Relaxed structures from a DFT study of an O vacancy in amorphous In2O3

They can include metastable forms and reference structures, such as a clean host or a free molecule. Learned potentials proposed many of the starting structures, and made any amorphous part.

A periodic cell (In72O107, charge +2), relaxed in HSE06:
179
Lattice="13.4333 0 0 0 13.4333 0 0 0 13.4333" pbc="T T T"
In 13.121 8.055 0.044
In 2.13 10.773 0.129
O 12.05 0.239 0.154
In 7.596 1.159 0.257
O 6.772 3.036 0.346
In 9.944 6.678 0.262
O 1.087 4.008 0.435
O 5.603 7.365 0.357
In 9.855 10.14 0.36
O 3.945 4.679 0.7
In 12.583 4.781 0.873
In 12.72 11.661 0.862
O 3.097 12.418 0.937
O 11.233 8.427 1.093
O 0.548 9.667 1.089
O 6.013 13.423 1.256
In 2.717 2.878 1.395
In 7.872 4.427 1.412
In 7.286 8.342 1.374
O 6.063 10.099 1.411
O 1.084 1.431 1.485
O 3.446 9.632 1.504
In 10.562 0.456 1.662
O 11.988 2.92 1.74
In 7.448 11.758 1.728
O 8.382 6.532 1.78
O 10.928 5.51 1.986
In 4.913 6.193 2.044
O 0.138 6.553 1.984
O 10.851 11.632 1.993
In 1.932 8.311 2.088
O 8.63 9.924 2.074
O 8.546 0.251 2.23
O 8.986 3.139 2.592
O 0.373 12.117 2.578
In 2.091 13.234 2.56
O 6.242 4.768 2.763
O 3.052 6.683 2.788
In 11.651 7.272 2.804
O 3.534 1.435 2.906
In 4.683 10.47 3.013
In 5.269 0.273 3.225
In 13.288 2.172 3.177
O 1.811 3.56 3.181
O 6.366 7.634 3.283
O 11.604 0.759 3.447
In 1.338 5.579 3.409
In 10.709 3.913 3.471
In 10.148 10.229 3.505
O 6.362 11.843 3.543
O 3.651 12.238 3.819
In 8.402 1.604 3.923
In 8.288 6.949 3.938
O 10.048 8.114 3.923
O 6.317 1.845 3.989
O 1.321 8.863 4.03
In 12.606 12.543 4.214
O 12.649 3.856 4.334
O 0.996 0.82 4.388
O 11.96 10.588 4.486
In 2.641 2.257 4.644
In 5.816 3.869 4.601
O 12.504 7.038 4.628
O 9.538 5.379 4.712
O 4.553 9.451 4.815
O 8.856 10.661 5.016
O 9.949 2.612 5.136
In 12.922 8.977 5.242
O 1.634 5.537 5.363
O 5.197 5.738 5.381
In 5.652 7.754 5.43
In 7.313 11.947 5.434
O 8.28 0.359 5.61
In 2.628 8.945 5.589
O 4.108 3.273 5.669
In 10.828 6.668 5.886
O 7.721 7.699 5.922
In 3.675 12.278 5.974
O 5.581 13.017 6.042
O 7.158 3.246 6.071
O 12.425 13.132 6.247
In 0.157 4.234 6.257
O 1.634 2.814 6.408
In 3.394 5.407 6.446
In 8.921 4.086 6.452
O 2.791 0.57 6.631
In 10.91 1.463 6.572
O 2.416 10.804 6.575
In 6.703 1.287 6.727
O 3.721 7.555 6.718
O 11.107 8.582 6.65
In 9.103 9.557 6.721
In 0.686 0.903 6.771
O 0.764 8.661 6.817
O 12.259 5.584 7.016
O 12.629 2.421 7.287
O 9.56 5.824 7.434
O 7.508 11.017 7.351
In 3.392 2.406 7.629
O 1.574 5.452 7.875
O 9.98 3.038 7.961
O 10.32 10.9 8.04
O 10.384 0.221 8.147
In 0.365 7.046 8.094
O 5.355 1.989 8.191
In 7.771 6.854 8.193
O 6.078 8.102 8.244
In 1.441 10.154 8.346
In 11.987 12.237 8.328
O 3.916 4.511 8.353
O 8.986 8.499 8.547
O 7.67 0.664 8.574
In 11.111 4.776 8.587
O 0.214 0.24 8.761
O 7.35 4.848 8.763
In 4.035 7.955 8.778
In 11.115 8.851 8.803
In 6.275 10.189 8.825
In 8.808 12.15 8.751
O 12.83 10.283 8.883
O 4.243 10.021 9
O 1.906 8.254 9.165
O 2.071 2.507 9.296
O 12.15 7.008 9.326
In 5.61 3.972 9.358
In 9.388 1.612 9.493
In 13.036 2.1 9.608
O 12.987 4.16 9.588
In 2.036 4.631 9.684
O 1.948 11.462 9.804
O 5.719 12.223 9.768
In 6.04 0.827 9.939
O 7.894 10.629 10.111
O 7.805 6.929 10.538
O 12.189 12.383 10.517
O 10.417 4.943 10.552
In 3.885 11.405 10.573
O 11.184 1.695 10.699
O 5.024 2.465 10.736
O 3.947 7.091 10.684
O 9.051 13.072 10.673
In 8.264 4.921 10.822
O 10.626 9.214 10.798
In 0.908 12.89 10.827
O 8.483 2.848 10.906
In 8.575 8.813 10.918
In 12.445 5.625 11.036
O 1.128 5.999 11.098
In 12.377 10.386 11.129
In 2.861 1.981 11.206
In 2.047 8.057 11.278
O 3.202 13.349 11.329
O 6.095 4.942 11.377
O 0.716 1.479 11.477
O 3.072 4.096 11.473
In 5.853 7.009 11.566
O 0.112 8.806 11.625
O 6.303 9.015 11.612
In 7.162 11.909 11.606
In 10.768 13.236 11.855
O 6.478 0.452 12.031
O 3.138 9.77 12.014
In 10.219 3.124 12.125
O 5.17 11.485 12.366
O 12.171 3.65 12.538
In 5.114 3.559 12.641
O 0.582 11.709 12.566
O 11.281 11.155 12.774
In 2.28 5.402 12.9
O 11.969 6.375 12.913
O 9.058 4.857 13.015
O 8.803 8.397 13.074
In 4.514 13.362 13.137
O 3.768 1.957 13.241
In 4.939 9.524 13.15
O 9.64 1.319 13.257
In 13.244 1.986 13.333
O 8.364 11.662 13.289
O 1.866 7.385 13.393

A periodic cell (In72O107, charge +2), relaxed in r2SCAN:
179
Lattice="13.4333 0 0 0 13.4333 0 0 0 13.4333" pbc="T T T"
In 13.115 8.047 0.042
O 12.071 0.276 0.134
In 7.605 1.154 0.224
In 9.941 6.623 0.218
In 9.818 10.014 0.155
In 2.117 10.805 0.162
O 6.748 3.013 0.387
O 1.09 3.978 0.369
O 5.583 7.359 0.4
O 3.977 4.686 0.754
In 12.588 4.753 0.855
In 12.715 11.713 0.889
O 3.102 12.448 0.95
O 11.195 8.429 1.05
O 0.536 9.673 1.096
O 6.037 13.412 1.239
In 2.741 2.896 1.374
In 7.888 4.406 1.413
In 7.288 8.325 1.38
O 6.113 10.111 1.394
O 1.112 1.431 1.468
O 3.474 9.641 1.523
In 10.628 0.715 1.664
O 11.963 2.849 1.693
In 7.521 11.771 1.691
O 8.393 6.519 1.777
O 0.102 6.559 1.92
O 10.919 5.467 1.965
O 8.716 9.924 1.968
In 4.902 6.208 2.144
In 1.951 8.298 2.066
O 8.592 0.261 2.175
O 11.008 11.843 2.259
O 9.045 3.068 2.525
O 0.406 12.131 2.595
In 2.116 13.263 2.612
O 6.314 4.801 2.821
In 11.621 7.261 2.767
O 3.59 1.504 2.906
O 3.005 6.663 2.853
In 4.757 10.444 3.028
O 1.776 3.638 3.113
In 5.291 0.271 3.218
In 13.326 2.191 3.165
O 6.342 7.682 3.305
In 10.169 10.178 3.44
O 11.597 0.897 3.546
In 10.72 3.897 3.487
In 1.162 5.646 3.5
O 6.426 11.845 3.515
O 3.698 12.235 3.802
In 8.432 1.571 3.901
In 8.242 6.892 3.938
O 10.046 8.052 3.933
O 1.314 8.81 4.014
O 6.343 1.824 4.06
In 12.383 12.449 4.058
O 12.7 3.92 4.297
O 1.11 0.887 4.368
O 11.95 10.461 4.479
In 2.656 2.434 4.577
In 5.856 3.88 4.639
O 12.568 6.948 4.561
O 9.518 5.334 4.7
O 4.616 9.544 4.911
O 8.891 10.62 4.973
O 9.931 2.625 5.129
In 12.941 8.903 5.263
O 1.685 5.387 5.391
O 5.275 5.761 5.409
In 7.359 11.919 5.408
O 8.364 0.331 5.61
In 5.691 7.809 5.618
In 2.643 8.907 5.552
O 4.137 3.29 5.764
In 10.848 6.621 5.833
O 7.817 7.694 5.922
In 3.727 12.15 5.954
O 5.607 12.999 6.018
O 7.156 3.244 6.12
O 12.37 13.039 6.157
In 0.188 4.134 6.339
O 1.673 2.678 6.415
In 10.886 1.366 6.487
In 8.929 4.064 6.494
In 3.449 5.393 6.473
In 0.677 0.762 6.631
O 2.39 10.737 6.561
In 6.719 1.271 6.68
O 3.697 7.537 6.689
O 11.154 8.512 6.661
In 9.149 9.492 6.681
O 2.758 0.314 6.793
O 0.791 8.554 6.822
O 12.287 5.559 6.988
O 12.635 2.325 7.196
O 7.516 10.957 7.302
O 9.593 5.826 7.423
In 3.377 2.137 7.582
O 1.569 5.295 7.874
O 10.023 3.002 7.957
O 6.065 8.066 8.025
O 10.337 10.839 8.019
O 10.387 0.171 8.128
In 0.362 6.931 8.091
O 5.36 2.059 8.153
In 7.789 6.819 8.166
In 1.486 10.031 8.348
In 12.005 12.179 8.294
O 7.652 0.627 8.529
In 11.098 4.801 8.597
O 4.13 5.225 8.551
O 9.014 8.466 8.566
O 0.233 0.208 8.711
O 7.418 4.784 8.708
In 6.205 10.177 8.738
In 8.814 12.104 8.712
In 4.075 7.7 8.8
In 11.146 8.813 8.844
O 12.853 10.225 8.897
O 4.21 9.846 9.052
O 1.926 8.103 9.164
O 2.274 2.633 9.27
In 5.616 4.001 9.319
O 12.135 6.934 9.346
In 9.376 1.584 9.457
In 12.979 2.061 9.516
O 12.929 4.111 9.525
In 2.268 4.749 9.721
O 5.657 12.207 9.687
O 1.925 11.369 9.813
In 6.039 0.821 9.911
O 7.84 10.606 10.033
O 7.744 6.905 10.462
O 12.174 12.383 10.498
O 10.394 4.921 10.579
In 3.871 11.35 10.56
O 9.028 13.037 10.647
O 11.172 1.667 10.674
O 5.052 2.478 10.706
In 8.25 4.892 10.796
O 3.937 7.087 10.832
In 8.536 8.786 10.832
In 0.929 12.885 10.776
O 8.443 2.8 10.883
O 10.601 9.26 10.86
In 12.491 5.523 11.053
O 1.161 5.963 11.118
In 2.893 1.987 11.189
In 12.418 10.412 11.159
In 2.052 8.074 11.289
O 3.188 13.33 11.291
O 0.74 1.503 11.379
O 6.129 4.931 11.385
O 3.167 4.112 11.539
In 5.866 6.987 11.647
O 0.093 8.769 11.6
O 6.315 9.008 11.62
In 7.154 11.883 11.557
In 10.746 13.227 11.858
O 6.471 0.435 12
O 3.119 9.79 12.042
In 10.222 3.12 12.07
O 5.176 11.473 12.343
O 12.189 3.651 12.491
O 0.562 11.709 12.54
In 5.128 3.563 12.64
O 11.286 11.178 12.839
In 2.326 5.43 12.94
O 11.968 6.355 12.897
O 9.036 4.812 13.002
O 8.742 8.287 13.001
In 4.521 13.35 13.121
O 9.65 1.337 13.212
O 3.783 1.943 13.22
In 4.931 9.518 13.161
O 8.396 11.629 13.215
In 13.312 1.986 13.266
O 1.88 7.408 13.412

A periodic cell (In72O107, charge +2), relaxed in HSE06:
179
Lattice="13.4333 0 0 0 13.4333 0 0 0 13.4333" pbc="T T T"
In 13.131 8.04 0.046
O 12.058 0.265 0.129
In 2.125 10.806 0.147
In 7.599 1.154 0.221
In 9.959 6.619 0.24
In 9.828 10.027 0.216
O 6.764 3.017 0.359
O 1.089 3.979 0.356
O 5.601 7.349 0.399
O 3.961 4.674 0.721
In 12.597 4.752 0.857
In 12.723 11.708 0.878
O 3.09 12.454 0.942
O 11.227 8.407 1.063
O 0.564 9.663 1.09
O 6.028 13.411 1.231
In 2.728 2.884 1.352
In 7.883 4.401 1.415
In 7.296 8.313 1.382
O 6.108 10.089 1.415
O 1.099 1.437 1.458
O 3.475 9.66 1.516
In 10.601 0.618 1.655
O 11.981 2.883 1.708
In 7.495 11.762 1.695
O 8.396 6.506 1.777
O 10.937 5.472 1.971
O 0.124 6.539 1.951
O 8.706 9.929 1.994
In 4.918 6.179 2.094
In 1.966 8.32 2.066
O 8.573 0.258 2.182
O 11 11.802 2.233
O 9.018 3.098 2.566
O 0.395 12.141 2.587
In 2.105 13.268 2.597
O 6.269 4.753 2.787
O 3.045 6.686 2.802
In 11.643 7.247 2.781
O 3.57 1.495 2.893
In 4.74 10.46 3.026
O 1.792 3.636 3.094
In 5.278 0.281 3.194
In 13.309 2.175 3.159
O 6.384 7.633 3.301
O 11.6 0.857 3.486
In 10.726 3.885 3.479
In 1.277 5.647 3.454
In 10.157 10.182 3.472
O 6.405 11.855 3.517
O 3.691 12.246 3.808
In 8.412 1.575 3.903
In 8.288 6.907 3.941
O 10.054 8.07 3.906
O 6.327 1.822 4.031
O 1.334 8.785 4.028
In 12.394 12.449 4.064
O 12.671 3.848 4.333
O 1.105 0.895 4.356
O 11.953 10.473 4.486
In 2.637 2.43 4.564
In 5.841 3.864 4.629
O 12.536 6.975 4.591
O 9.548 5.343 4.706
O 4.601 9.474 4.847
O 8.867 10.618 4.992
O 9.935 2.596 5.13
In 12.943 8.908 5.259
O 1.691 5.389 5.366
O 5.231 5.734 5.382
In 7.336 11.923 5.416
In 5.686 7.762 5.524
O 8.308 0.333 5.595
In 2.652 8.91 5.57
O 4.123 3.266 5.74
In 10.855 6.62 5.867
O 7.78 7.681 5.919
In 3.701 12.198 5.958
O 7.166 3.234 6.093
O 5.595 12.985 6.059
O 12.375 13.074 6.149
In 0.18 4.153 6.31
O 1.662 2.698 6.401
In 10.906 1.399 6.519
In 8.939 4.054 6.463
In 3.437 5.395 6.477
In 0.664 0.795 6.649
O 2.439 10.73 6.582
In 6.714 1.268 6.7
O 3.718 7.538 6.695
O 11.127 8.524 6.657
In 9.132 9.509 6.701
O 2.731 0.343 6.798
O 0.78 8.579 6.826
O 12.279 5.548 7.007
O 12.641 2.345 7.225
O 7.519 10.978 7.322
O 9.577 5.804 7.421
In 3.374 2.165 7.568
O 1.557 5.325 7.864
O 10.007 3.004 7.952
O 10.33 10.859 8.028
O 10.382 0.182 8.126
In 0.373 6.956 8.101
O 6.08 8.072 8.098
O 5.349 2.048 8.153
In 7.785 6.824 8.179
In 11.991 12.197 8.309
In 1.47 10.063 8.351
O 7.654 0.642 8.549
O 4.1 5.125 8.524
In 11.091 4.78 8.596
O 9.012 8.466 8.557
O 0.206 0.216 8.72
O 7.395 4.809 8.743
In 8.812 12.11 8.73
In 4.079 7.769 8.792
In 11.141 8.822 8.823
In 6.235 10.171 8.756
O 12.846 10.25 8.887
O 4.245 9.885 9.065
O 1.933 8.149 9.163
O 2.272 2.62 9.265
In 5.613 3.995 9.325
O 12.155 6.966 9.339
In 9.378 1.587 9.463
In 12.979 2.064 9.539
O 12.91 4.105 9.545
In 2.258 4.732 9.695
O 5.679 12.214 9.719
O 1.939 11.397 9.806
In 6.037 0.818 9.917
O 7.848 10.6 10.062
O 7.767 6.915 10.492
O 12.179 12.367 10.513
O 10.399 4.939 10.569
In 3.88 11.364 10.561
O 11.169 1.664 10.676
O 5.065 2.477 10.705
O 9.044 13.034 10.65
In 8.256 4.902 10.807
O 3.954 7.11 10.793
O 10.609 9.252 10.822
In 0.922 12.878 10.784
O 8.478 2.82 10.883
In 8.555 8.787 10.859
In 12.484 5.544 11.038
O 1.163 5.964 11.085
In 2.895 1.985 11.179
In 12.395 10.394 11.155
In 2.058 8.072 11.286
O 3.199 13.339 11.293
O 0.739 1.489 11.389
O 6.128 4.94 11.395
O 3.154 4.104 11.514
In 5.868 6.994 11.633
O 0.112 8.795 11.623
In 7.151 11.88 11.571
O 6.334 8.998 11.669
In 10.756 13.233 11.847
O 6.482 0.428 12.003
O 3.13 9.784 12.046
In 10.222 3.119 12.083
O 5.172 11.476 12.351
O 12.177 3.636 12.505
In 5.128 3.562 12.632
O 0.571 11.72 12.553
O 11.287 11.153 12.842
In 2.31 5.412 12.909
O 11.991 6.348 12.898
O 9.052 4.817 13.012
O 8.788 8.301 13.026
In 4.514 13.351 13.117
O 9.643 1.324 13.224
O 3.786 1.944 13.208
In 4.941 9.527 13.167
O 8.375 11.609 13.236
In 13.293 1.982 13.27
O 1.873 7.385 13.396

A periodic cell (In72O107, charge +2), relaxed in r2SCAN:
179
Lattice="13.4333 0 0 0 13.4333 0 0 0 13.4333" pbc="T T T"
In 9.929 6.694 0.13
In 13.096 8.07 0.058
O 11.976 0.317 0.202
In 9.771 10.042 0.158
In 2.059 10.795 0.155
In 7.551 1.164 0.346
O 6.793 3.089 0.378
O 1.107 4.004 0.424
O 5.543 7.349 0.378
O 4.017 4.703 0.835
In 12.573 4.779 0.864
In 12.634 11.75 0.958
O 3.049 12.422 0.978
O 11.143 8.396 1.073
O 0.485 9.685 1.129
In 7.248 8.33 1.345
O 6.006 13.371 1.28
In 2.738 2.909 1.427
In 8.059 4.38 1.365
O 6.056 10.119 1.413
O 1.114 1.421 1.516
O 3.416 9.642 1.499
In 10.59 1.15 1.624
O 12.083 2.847 1.703
O 8.403 6.551 1.679
In 7.481 11.766 1.713
O 10.867 5.391 1.97
O 0.084 6.523 1.951
O 8.64 9.885 1.95
O 8.68 0.2 2.123
In 4.924 6.22 2.141
In 1.904 8.313 2.091
O 9.252 2.937 2.414
O 11.004 11.523 2.351
O 0.322 12.196 2.688
In 2.094 13.26 2.655
O 3.594 1.502 2.786
O 3.012 6.693 2.847
In 11.531 7.188 2.765
O 6.628 5.001 2.92
In 4.652 10.525 2.984
O 1.798 3.58 3.224
In 5.284 0.36 3.305
O 6.582 1.99 3.299
In 13.417 2.165 3.26
O 6.238 7.669 3.294
O 11.611 0.888 3.502
In 1.27 5.588 3.463
In 10.062 9.972 3.472
O 6.332 11.872 3.544
In 10.737 3.865 3.594
O 3.621 12.235 3.823
In 8.487 1.442 3.894
In 8.073 6.587 3.851
O 9.869 7.86 3.989
O 1.278 8.905 4.008
In 12.172 12.37 4.051
O 12.694 3.864 4.347
In 6.027 3.642 4.368
O 1.291 0.998 4.529
In 3.03 2.426 4.637
O 12.463 7.041 4.553
O 9.502 5.195 4.733
O 4.549 9.54 4.827
O 11.651 10.477 4.807
O 4.189 4.28 4.899
O 8.619 10.243 4.94
O 9.862 2.504 5.143
In 12.929 8.953 5.247
O 4.673 1.075 5.358
O 1.452 5.694 5.446
In 7.216 11.701 5.427
O 7.918 0.213 5.475
In 5.679 7.964 5.556
In 2.625 8.918 5.55
In 10.779 6.644 5.811
O 7.264 6.693 5.836
O 7.086 3.055 6.02
In 3.658 12.349 5.954
O 12.328 13.075 6.157
In 0.236 4.175 6.31
In 11.002 1.485 6.525
O 2.224 3.089 6.466
In 3.198 5.256 6.514
O 3.789 7.366 6.507
O 2.387 10.772 6.528
In 0.664 0.701 6.597
In 8.737 4.086 6.572
In 6.423 1.09 6.697
O 11.235 8.499 6.741
In 9.472 9.76 6.75
O 5.561 12.161 6.718
O 0.809 8.606 6.791
O 12.278 5.592 6.952
O 12.865 2.367 7.057
O 2.562 0.172 7.195
O 7.831 11.059 7.343
O 9.556 5.869 7.399
O 6.071 8.358 7.758
In 3.233 1.963 7.907
O 10.083 3.071 7.887
O 1.519 5.319 7.964
In 7.721 6.926 8.023
In 0.341 6.979 8.004
O 10.396 0.25 8.108
O 5.252 2.083 8.186
O 10.45 10.932 8.189
In 1.499 10.125 8.329
In 6.053 10.692 8.401
In 12.05 12.271 8.384
O 7.615 0.705 8.513
O 4.135 5.142 8.464
O 9.047 8.513 8.453
O 7.401 4.814 8.567
In 11.087 4.897 8.56
In 4.136 7.89 8.671
O 0.186 0.309 8.776
In 8.861 12.183 8.812
In 11.188 8.794 8.924
O 4.204 9.989 9.007
O 12.886 10.258 8.955
O 1.969 8.162 9.085
In 5.641 4.002 9.279
In 9.387 1.661 9.396
O 12.181 6.946 9.357
O 2.111 2.715 9.458
O 12.851 4.145 9.514
In 13.063 2.141 9.659
In 2.392 4.885 9.78
O 5.587 12.37 9.762
O 1.882 11.408 9.872
In 6.149 0.94 10.021
O 7.706 10.702 9.988
O 7.643 6.997 10.29
O 10.367 5.01 10.543
O 3.944 7.11 10.647
In 3.834 11.41 10.589
O 12.153 12.443 10.567
O 11.153 1.728 10.668
O 5.024 2.541 10.727
O 8.39 2.898 10.745
In 8.237 5.001 10.687
In 8.436 8.887 10.734
O 8.999 13.146 10.68
O 10.542 9.298 10.866
In 0.911 12.918 10.862
In 12.511 5.545 11.051
O 1.183 6.002 11.149
In 2.03 8.094 11.226
In 12.387 10.456 11.198
In 2.864 2.051 11.321
O 6.144 4.985 11.335
O 3.117 13.382 11.364
O 0.714 1.525 11.501
O 3.217 4.205 11.619
In 5.824 7.036 11.591
O 0.073 8.799 11.612
In 7.066 11.884 11.587
O 6.293 9.035 11.693
In 10.7 13.3 11.907
In 10.192 3.202 11.983
O 3.079 9.787 12.025
O 6.453 0.467 12.081
O 5.099 11.498 12.372
O 12.178 3.682 12.498
O 0.495 11.741 12.607
In 5.163 3.628 12.652
O 9.054 4.865 12.926
O 11.972 6.381 12.889
O 8.719 8.327 12.918
O 11.24 11.212 12.862
In 2.323 5.475 13.023
O 9.573 1.48 13.163
In 4.876 9.53 13.181
O 8.333 11.624 13.217
In 4.478 13.368 13.192
O 3.812 1.996 13.256
In 13.281 2.003 13.359
O 1.869 7.45 13.418

A periodic cell (In72O107, charge +2), relaxed in HSE06:
179
Lattice="13.4333 0 0 0 13.4333 0 0 0 13.4333" pbc="T T T"
In 9.946 6.715 0.143
In 13.117 8.061 0.061
O 11.963 0.328 0.18
In 2.06 10.786 0.166
In 7.552 1.165 0.329
In 9.791 10.092 0.259
O 6.807 3.092 0.367
O 1.112 3.997 0.416
O 5.567 7.357 0.376
O 4.018 4.696 0.809
In 12.581 4.778 0.861
In 12.628 11.776 0.93
O 3.04 12.419 0.977
O 11.175 8.372 1.094
O 0.524 9.649 1.133
In 8.07 4.388 1.345
In 7.26 8.342 1.347
O 6.003 13.391 1.29
In 2.738 2.889 1.414
O 6.049 10.121 1.434
O 1.116 1.417 1.503
O 3.425 9.645 1.51
In 10.581 1.181 1.597
O 12.095 2.842 1.678
O 8.408 6.549 1.671
In 7.453 11.776 1.727
O 10.889 5.386 1.977
O 0.103 6.487 1.975
O 8.621 9.898 1.998
O 8.677 0.219 2.114
In 4.955 6.224 2.102
In 1.927 8.312 2.093
O 11.004 11.457 2.303
O 9.252 2.957 2.414
In 2.093 13.254 2.649
O 0.313 12.207 2.654
O 3.59 1.489 2.792
O 3.052 6.691 2.805
In 11.547 7.171 2.776
O 6.627 4.995 2.901
In 4.652 10.518 3.004
In 13.407 2.148 3.237
O 1.809 3.562 3.204
In 5.28 0.364 3.325
O 6.57 1.995 3.345
O 6.26 7.655 3.272
O 11.605 0.859 3.442
In 1.36 5.57 3.42
In 10.061 9.964 3.503
In 10.729 3.872 3.592
O 6.324 11.882 3.56
In 8.075 6.599 3.841
O 3.61 12.223 3.834
In 8.482 1.441 3.872
O 9.861 7.865 3.978
O 1.298 8.856 4.022
In 12.17 12.364 4.014
O 12.663 3.803 4.341
In 6.024 3.668 4.362
O 1.276 0.998 4.506
In 3.019 2.411 4.634
O 12.425 7.056 4.575
O 9.509 5.205 4.73
O 4.528 9.47 4.799
O 11.706 10.471 4.752
O 4.184 4.249 4.919
O 8.666 10.335 4.979
O 9.85 2.483 5.134
In 12.939 8.944 5.241
O 4.675 1.062 5.377
O 1.456 5.652 5.404
O 7.865 0.254 5.473
In 7.208 11.736 5.451
In 5.663 7.941 5.575
In 2.621 8.9 5.572
O 7.273 6.722 5.823
In 10.761 6.665 5.829
O 7.067 3.136 6.041
In 3.639 12.336 5.963
O 12.309 13.095 6.122
In 0.206 4.181 6.266
In 11.001 1.489 6.526
O 2.205 3.074 6.453
In 8.772 4.088 6.533
In 3.175 5.232 6.518
O 3.775 7.344 6.532
In 0.636 0.715 6.574
O 2.408 10.736 6.561
In 6.431 1.179 6.696
O 11.205 8.528 6.731
O 5.522 12.058 6.698
O 0.789 8.597 6.799
In 9.443 9.787 6.786
O 12.26 5.586 6.949
O 12.854 2.377 7.02
O 2.531 0.185 7.151
O 9.544 5.857 7.399
O 7.823 11.101 7.373
O 6.055 8.331 7.757
In 3.222 1.96 7.881
O 10.072 3.076 7.875
O 1.492 5.318 7.941
In 7.715 6.928 8.034
In 0.344 6.978 8.011
O 10.389 0.266 8.107
O 5.228 2.068 8.201
O 10.442 10.957 8.198
In 1.47 10.131 8.341
O 9.032 8.513 8.438
In 6.05 10.722 8.41
In 12.036 12.288 8.397
O 7.605 0.735 8.523
O 4.07 5.024 8.464
O 7.36 4.859 8.62
In 11.09 4.881 8.554
In 4.13 7.932 8.681
O 0.153 0.317 8.756
In 8.861 12.195 8.839
In 11.183 8.786 8.894
O 12.873 10.271 8.947
O 1.971 8.188 9.094
O 4.247 9.996 9.056
In 5.623 4.006 9.303
O 12.191 6.954 9.345
In 9.386 1.672 9.396
O 2.107 2.663 9.456
O 12.846 4.126 9.528
In 13.066 2.126 9.679
In 2.331 4.818 9.752
O 5.583 12.371 9.777
O 1.896 11.43 9.859
In 6.139 0.924 10.024
O 7.719 10.711 10.023
O 7.671 7.023 10.329
O 10.375 5.026 10.527
O 3.978 7.151 10.635
In 3.833 11.41 10.605
O 12.173 12.429 10.577
O 11.156 1.734 10.662
O 5.053 2.537 10.74
O 8.432 2.93 10.742
In 8.239 5.019 10.69
O 9.026 13.167 10.678
In 8.458 8.905 10.777
O 10.558 9.279 10.816
In 0.911 12.899 10.882
In 12.503 5.552 11.041
O 1.184 5.99 11.117
In 2.04 8.085 11.231
In 12.359 10.431 11.186
In 2.878 2.033 11.318
O 6.143 5.003 11.357
O 3.122 13.377 11.38
O 0.718 1.504 11.505
O 3.2 4.18 11.591
In 5.839 7.057 11.589
O 0.092 8.819 11.632
In 7.055 11.864 11.618
O 6.326 9.042 11.755
In 10.721 13.321 11.885
In 10.201 3.22 11.975
O 3.082 9.781 12.044
O 6.467 0.447 12.08
O 5.091 11.501 12.384
O 12.18 3.683 12.497
O 0.505 11.741 12.628
In 5.167 3.63 12.652
O 11.237 11.201 12.845
O 9.079 4.89 12.927
O 11.989 6.38 12.888
In 2.32 5.446 12.992
O 8.778 8.379 12.955
O 9.57 1.503 13.158
In 4.88 9.539 13.199
In 4.475 13.363 13.209
O 3.821 1.992 13.251
O 8.314 11.623 13.251
In 13.283 2.007 13.353
O 1.872 7.412 13.4
